Relaxed surfaces of Co4N5C (P-4m2)

Miller indices refer to the conventional cell with roughly a = 3.0 Å, c = 11.1 Å. A slab's termination, or an adsorbate's site, needn't be the most stable one. Unless it was free, the lattice is the bulk crystal's, which may come from another functional.

A (101) slab (8 C, 32 Co and 40 N atoms, net moment 0.7 μB), relaxed in r2SCAN with the first 30 atoms held:
80
Lattice="6.1766 0 0 0.0306 11.3982 0 0 0 25.2505" pbc="T T F"
N 1.529 8.199 10.922
N 4.617 8.199 10.922
N 3.058 3.267 11.138
N 6.146 3.267 11.138
Co 3.073 9.177 11.197
Co 6.161 9.177 11.197
C 3.058 4.444 11.469
C 6.146 4.444 11.469
N 3.058 5.621 11.8
N 6.146 5.621 11.8
N 1.498 0.69 12.016
N 4.587 0.69 12.016
Co 1.514 6.789 12.129
Co 4.602 6.789 12.129
Co 3.042 1.681 12.295
Co 6.131 1.681 12.295
N 3.058 9.725 12.955
N 6.146 9.725 12.955
Co 1.514 10.691 13.227
Co 4.602 10.691 13.227
N 1.498 7.362 13.894
N 4.587 7.362 13.894
N 3.027 2.43 14.11
N 6.115 2.43 14.11
Co 3.042 8.341 14.17
Co 6.131 8.341 14.17
C 3.027 3.607 14.442
C 6.115 3.607 14.442
N 3.027 4.785 14.773
N 6.115 4.785 14.773
N 3.141 0.147 7.148
N 0.035 0.142 7.156
Co 4.67 0.854 7.548
Co 1.583 0.82 7.569
N 1.589 9.231 8.085
N 4.679 9.234 8.092
N 0.02 4.282 8.328
N 3.111 4.285 8.312
Co 0.038 10.111 8.267
Co 3.119 10.116 8.262
C 3.084 5.46 8.505
C 6.169 5.457 8.515
N 3.068 6.704 8.669
N 6.154 6.703 8.672
N 1.571 1.642 9.133
N 4.653 1.637 9.129
Co 1.531 7.75 9.103
Co 4.619 7.751 9.102
Co 0.008 2.635 9.261
Co 3.099 2.648 9.261
N 3.104 10.617 10.026
N 6.198 10.615 10.028
Co 1.524 0.178 10.255
Co 4.615 0.174 10.257
N 1.501 11.329 14.987
N 4.573 11.347 14.987
Co 1.491 5.972 15.104
Co 4.566 5.993 15.125
Co 6.114 0.888 15.318
Co 3.019 0.897 15.366
N 6.095 8.961 15.933
N 3.036 9.063 15.851
Co 1.449 9.967 16.235
Co 4.59 10.004 16.235
N 1.471 6.635 16.868
N 4.419 6.694 16.887
Co 6.052 7.447 16.9
Co 2.924 7.677 16.946
N 6.098 1.706 17.165
N 3.006 1.89 17.184
C 2.995 3.052 17.551
C 6.088 2.787 17.7
Co 2.982 0.07 17.828
Co 4.743 5.203 17.824
N 2.988 4.24 17.898
Co 1.235 5.198 17.868
N 1.525 10.547 17.932
N 4.525 10.592 17.922
Co 6.129 11.31 17.886
N 6.078 3.894 18.257

A (101) slab (8 C, 32 Co and 40 N atoms, net moment 0.4 μB), relaxed in r2SCAN with the first 30 atoms held:
80
Lattice="6.1766 0 0 0.0306 11.3982 0 0 0 25.2434" pbc="T T F"
C 3.027 3.607 10.53
C 6.115 3.607 10.53
N 3.027 4.785 10.861
N 6.115 4.785 10.861
N 1.498 11.251 11.077
N 4.587 11.251 11.077
Co 1.483 5.952 11.19
Co 4.571 5.952 11.19
Co 3.012 0.844 11.356
Co 6.1 0.844 11.356
N 3.027 8.888 12.016
N 6.115 8.888 12.016
Co 1.483 9.854 12.288
Co 4.571 9.854 12.288
N 1.468 6.525 12.955
N 4.556 6.525 12.955
N 2.997 1.594 13.171
N 6.085 1.594 13.171
Co 3.012 7.504 13.231
Co 6.1 7.504 13.231
C 2.997 2.771 13.503
C 6.085 2.771 13.503
N 2.997 3.948 13.834
N 6.085 3.948 13.834
N 1.468 10.414 14.05
N 4.556 10.414 14.05
Co 1.452 5.116 14.163
Co 4.541 5.116 14.163
Co 2.981 0.008 14.329
Co 6.07 0.008 14.329
N 1.615 8.413 7.13
N 4.706 8.41 7.132
N 6.152 3.366 7.449
N 3.063 3.369 7.457
Co 0.049 9.116 7.486
Co 3.139 9.111 7.486
C 3.047 4.554 7.59
C 6.137 4.551 7.586
N 3.033 5.802 7.716
N 6.124 5.799 7.714
Co 1.501 6.888 8.127
Co 4.592 6.884 8.127
N 1.55 0.81 8.212
N 4.638 0.81 8.211
Co 3.068 1.714 8.356
Co 6.157 1.716 8.357
N 3.082 9.806 9.12
N 6.17 9.803 9.122
Co 1.536 10.812 9.303
Co 4.626 10.813 9.303
N 1.491 7.327 9.933
N 4.576 7.326 9.931
N 3.038 2.428 10.217
N 6.124 2.429 10.215
Co 3.033 8.308 10.246
Co 6.12 8.301 10.246
N 6.083 8.123 14.95
N 2.986 8.125 15.004
Co 1.42 9.071 15.349
Co 4.563 9.069 15.342
N 1.357 5.754 15.92
N 4.592 5.783 15.884
N 6.094 1.127 16.113
N 2.983 0.66 16.245
Co 2.979 6.664 16.179
Co 6.069 6.843 16.269
C 6.139 2.257 16.55
C 3.029 1.78 16.7
Co 6.085 10.748 16.706
Co 1.759 4.29 16.807
Co 4.385 4.285 16.855
N 6.174 3.416 16.987
Co 2.993 10.273 17.061
N 3.064 2.93 17.158
N 1.279 9.764 17.163
N 4.708 9.761 17.153
Co 1.553 8.115 17.741
Co 4.429 8.124 17.752
N 2.991 7.162 17.926
N 6.075 7.583 17.912

A (100) slab (8 C, 32 Co and 40 N atoms, net moment 0.7 μB), relaxed in r2SCAN with the first 28 atoms held:
80
Lattice="6.1766 0 0 -3.0883 10.9719 0 0 0 26.3725" pbc="T T F"
N 1.468 2.02 11.642
N 4.556 2.02 11.642
Co -0.076 3.05 11.642
Co 3.012 3.05 11.642
N -1.621 8.952 11.642
N 1.468 8.952 11.642
Co -0.076 9.969 11.642
Co 3.012 9.969 11.642
N 2.997 0 13.186
N 6.085 0 13.186
Co 1.452 1.003 13.186
Co 4.541 1.003 13.186
N -0.092 4.263 13.186
N 2.997 4.263 13.186
C -0.092 5.486 13.186
C 2.997 5.486 13.186
N -0.092 6.709 13.186
N 2.997 6.709 13.186
Co -1.636 7.922 13.186
Co 1.452 7.922 13.186
N 1.437 2.02 14.73
N 4.525 2.02 14.73
Co -0.107 3.05 14.73
Co 2.981 3.05 14.73
N -1.651 8.952 14.73
N 1.437 8.952 14.73
Co -0.107 9.969 14.73
Co 2.981 9.969 14.73
N 3.022 10.873 7.04
N 3.015 0.301 7.206
Co 1.371 0.772 7.484
Co 4.667 0.763 7.485
N 1.638 2.234 8.443
N 4.41 2.23 8.441
Co 3.04 9.996 8.61
Co -0.049 10.088 8.61
Co -0.065 2.751 8.701
N -1.565 9.107 8.668
N 1.459 9.107 8.672
Co 3.024 3.014 9.174
Co 1.495 1.099 10.032
Co 4.557 1.102 10.031
N -0.061 4.223 10.006
C -0.074 5.444 9.968
N -0.083 6.671 9.959
N 3.008 6.949 10.001
N 6.121 0.097 10.127
C 3.014 5.732 10.134
Co -1.518 8.01 10.064
Co 1.352 8.003 10.059
N 3.033 0.086 10.169
N 3.022 4.523 10.256
N 2.974 0.125 16.221
N -0.118 4.287 16.228
C -0.123 5.508 16.247
N 6.047 0.024 16.303
Co 1.4 1.08 16.306
Co 4.539 1.095 16.313
N 2.967 4.27 16.27
C 2.97 5.488 16.316
N -0.12 6.732 16.277
Co 1.436 7.949 16.294
Co -1.657 7.956 16.296
N 2.98 6.714 16.375
Co -0.109 9.947 17.612
N 1.397 2.11 17.734
N 4.519 2.114 17.743
Co 2.984 9.735 17.654
Co 2.954 2.986 17.8
Co -0.128 3.062 17.804
N -1.597 8.971 17.909
N 1.36 8.975 17.904
N -0.109 4.45 19.152
Co -1.804 7.719 19.208
Co 1.657 7.737 19.213
N 2.97 4.228 19.269
C -0.084 5.628 19.299
N -0.062 6.894 19.443
C 2.989 5.373 19.561
N 3.013 6.608 19.873

A (102) slab (8 C, 32 Co and 40 N atoms, net moment 2.2 μB), relaxed in r2SCAN with the first 36 atoms held:
80
Lattice="6.1766 0 0 -3.0272 12.5908 0 0 0 23.888" pbc="T T F"
N -1.529 12.079 9.946
N 1.559 12.079 9.946
C -0.031 3.266 10.301
C 3.058 3.266 10.301
N 0 9.561 10.301
N 3.088 9.561 10.301
Co -0.046 0.386 10.452
Co 3.042 0.386 10.452
N -1.559 7.043 10.656
N 1.529 7.043 10.656
Co -1.544 10.436 10.793
Co 1.544 10.436 10.793
N -0.031 4.331 10.901
N 3.058 4.331 10.901
Co -0.015 7.929 11.154
Co 3.073 7.929 11.154
Co 1.514 5.388 11.496
Co 4.602 5.388 11.496
N -0.061 0.685 12.392
N 3.027 0.685 12.392
N -1.559 10.564 12.637
N 1.529 10.564 12.637
C -0.061 1.751 12.992
C 3.027 1.751 12.992
N -0.031 8.046 12.992
N 3.058 8.046 12.992
Co -0.015 11.462 13.143
Co 3.073 11.462 13.143
N 1.498 5.529 13.347
N 4.587 5.529 13.347
Co -1.575 8.921 13.484
Co 1.514 8.921 13.484
N -0.061 2.817 13.592
N 3.027 2.817 13.592
Co -0.046 6.415 13.845
Co 3.042 6.415 13.845
N -0.018 3.73 7.309
N 3.073 3.741 7.295
N 1.548 0.999 7.433
N 4.631 0.998 7.431
Co 3.07 1.899 7.74
C -0.018 4.85 7.715
C 3.074 4.861 7.706
N 0.043 11.133 7.722
N 3.131 11.132 7.716
Co -0.017 1.875 7.754
N -0.013 6.044 8.119
N 3.078 6.048 8.119
N -1.509 8.688 8.099
N 1.579 8.687 8.097
Co -1.507 11.936 8.123
Co 1.585 11.938 8.122
Co 0.02 9.5 8.472
Co 3.107 9.5 8.469
Co -1.546 7.003 8.765
Co 1.534 7.002 8.761
N -0.028 2.19 9.723
N 3.062 2.191 9.722
Co 1.483 3.935 14.225
Co 4.58 3.876 14.181
N -0.019 11.621 15.152
N 3.109 12.015 15.159
N 1.653 9.244 15.331
N -1.685 9.068 15.355
Co -0.05 9.715 15.575
N 0.087 6.618 15.663
N 2.998 6.561 15.727
Co 3.134 10.172 15.653
C 0.002 0.455 15.807
Co -1.536 7.35 15.868
C 0.026 12.588 15.88
Co 1.546 7.585 15.959
N 4.61 4.001 16.062
N 1.399 4.104 16.132
Co 3.038 4.854 16.261
Co -0.139 5.02 16.359
N 0.033 1.51 16.454
N 3.088 0.986 16.618
Co 1.812 2.427 16.556
Co 4.41 2.363 16.642

A (201) slab (14 C, 56 Co and 70 N atoms, net moment 1.3 μB), relaxed in r2SCAN with the first 52 atoms held:
140
Lattice="6.1766 0 0 -3.0577 22.1601 0 0 0 24.5832" pbc="T T F"
N -1.559 12.65 10.35
N 1.529 12.65 10.35
Co -0.015 13.67 10.493
Co 3.073 13.67 10.493
N -0.031 3.791 10.662
N 3.058 3.791 10.662
C -0.031 5.002 10.832
C 3.058 5.002 10.832
N -0.031 6.213 11.003
N 3.058 6.213 11.003
Co 1.514 7.414 11.172
Co 4.602 7.414 11.172
N -1.559 19.514 11.315
N 1.529 19.514 11.315
Co -0.015 20.521 11.457
Co 3.073 20.521 11.457
N -0.031 10.435 11.597
N 3.058 10.435 11.597
Co -1.575 11.428 11.737
Co 1.514 11.428 11.737
N 1.498 1.355 11.879
N 4.587 1.355 11.879
Co -0.046 2.375 12.022
Co 3.042 2.375 12.022
N -0.031 14.656 12.191
N 3.058 14.656 12.191
C -0.031 15.867 12.361
C 3.058 15.867 12.361
N -0.031 17.078 12.532
N 3.058 17.078 12.532
Co -1.575 18.279 12.701
Co 1.514 18.279 12.701
N 1.498 8.219 12.844
N 4.587 8.219 12.844
Co -0.046 9.226 12.986
Co 3.042 9.226 12.986
N -0.031 21.299 13.126
N 3.058 21.299 13.126
Co 1.483 0.133 13.266
Co 4.571 0.133 13.266
N -1.59 12.22 13.408
N 1.498 12.22 13.408
Co -0.046 13.24 13.551
Co 3.042 13.24 13.551
N -0.061 3.361 13.72
N 3.027 3.361 13.72
C -0.061 4.572 13.89
C 3.027 4.572 13.89
N -0.061 5.783 14.061
N 3.027 5.783 14.061
Co 1.483 6.984 14.23
Co 4.571 6.984 14.23
N 0.017 0.106 7.119
N 3.081 0.074 7.102
N 3.067 6.773 7.414
N -1.512 13.019 7.374
N 1.587 13.035 7.377
Co 1.555 0.785 7.492
Co 4.629 0.762 7.499
C 3.085 5.509 7.553
N 3.09 4.333 7.674
N -0.001 4.533 7.707
Co 0.021 13.766 7.73
Co 3.12 13.774 7.726
C -0.018 5.721 7.76
N -0.025 6.987 7.805
Co 4.457 7.772 8.201
Co 1.71 7.761 8.26
N -1.512 20.09 8.394
N 1.565 20.078 8.385
Co 0.029 21.01 8.441
Co 3.097 21.018 8.448
N 0.033 10.907 8.617
N 3.104 10.891 8.664
Co -1.529 11.812 8.707
Co 1.574 11.825 8.702
N 1.505 1.912 8.867
N 4.681 1.907 8.869
Co 3.087 2.841 8.884
Co 0.001 3.006 8.851
N 0.014 15.131 9.1
N 3.105 15.132 9.094
C -0.007 16.345 9.208
C 3.089 16.348 9.2
N -0.02 17.566 9.339
N 3.077 17.568 9.332
Co -1.555 18.766 9.601
Co 1.531 18.752 9.606
N 1.507 8.694 9.795
N 4.667 8.665 9.783
Co 3.103 9.618 9.926
Co -0.017 9.719 9.919
N 0.013 21.781 10.104
N 3.096 21.788 10.112
Co 1.516 0.613 10.195
Co 4.603 0.611 10.194
N -1.601 19.066 14.366
N 1.489 19.066 14.366
Co -0.054 20.072 14.494
Co 3.034 20.073 14.493
N 3.04 10.12 14.594
N -0.079 10.005 14.668
Co 1.451 11.046 14.849
N 1.47 1.04 14.913
N 4.529 1.04 14.914
Co 4.592 11.079 14.856
Co -0.056 2.007 15.177
Co 3.034 2.049 15.203
N -0.061 14.332 15.256
N 3.024 14.33 15.259
C -0.049 15.524 15.524
C 3.036 15.523 15.527
Co -0.064 8.596 15.838
Co 2.994 8.828 15.833
N -0.041 16.723 15.779
N 3.048 16.722 15.78
N 4.474 7.847 15.937
Co -1.591 17.978 15.86
Co 1.496 17.978 15.86
N 1.526 7.807 15.963
N -0.072 21.067 16.064
N 3.018 21.067 16.06
Co -0.06 12.687 16.237
Co 3.008 12.685 16.243
Co -1.627 21.933 16.155
Co 1.461 21.932 16.156
N -1.624 11.907 16.441
N 1.463 11.882 16.443
N 3.031 3.266 16.705
N -0.061 3.056 16.785
C 3.036 4.414 17.004
Co 4.765 6.51 17.142
C -0.065 4.147 17.242
Co 1.305 6.484 17.16
N 3.042 5.653 17.3
Co -0.098 19.768 17.275
Co 2.989 19.772 17.277
N -1.659 18.981 17.381
N 1.432 18.978 17.384
N -0.061 5.326 17.718
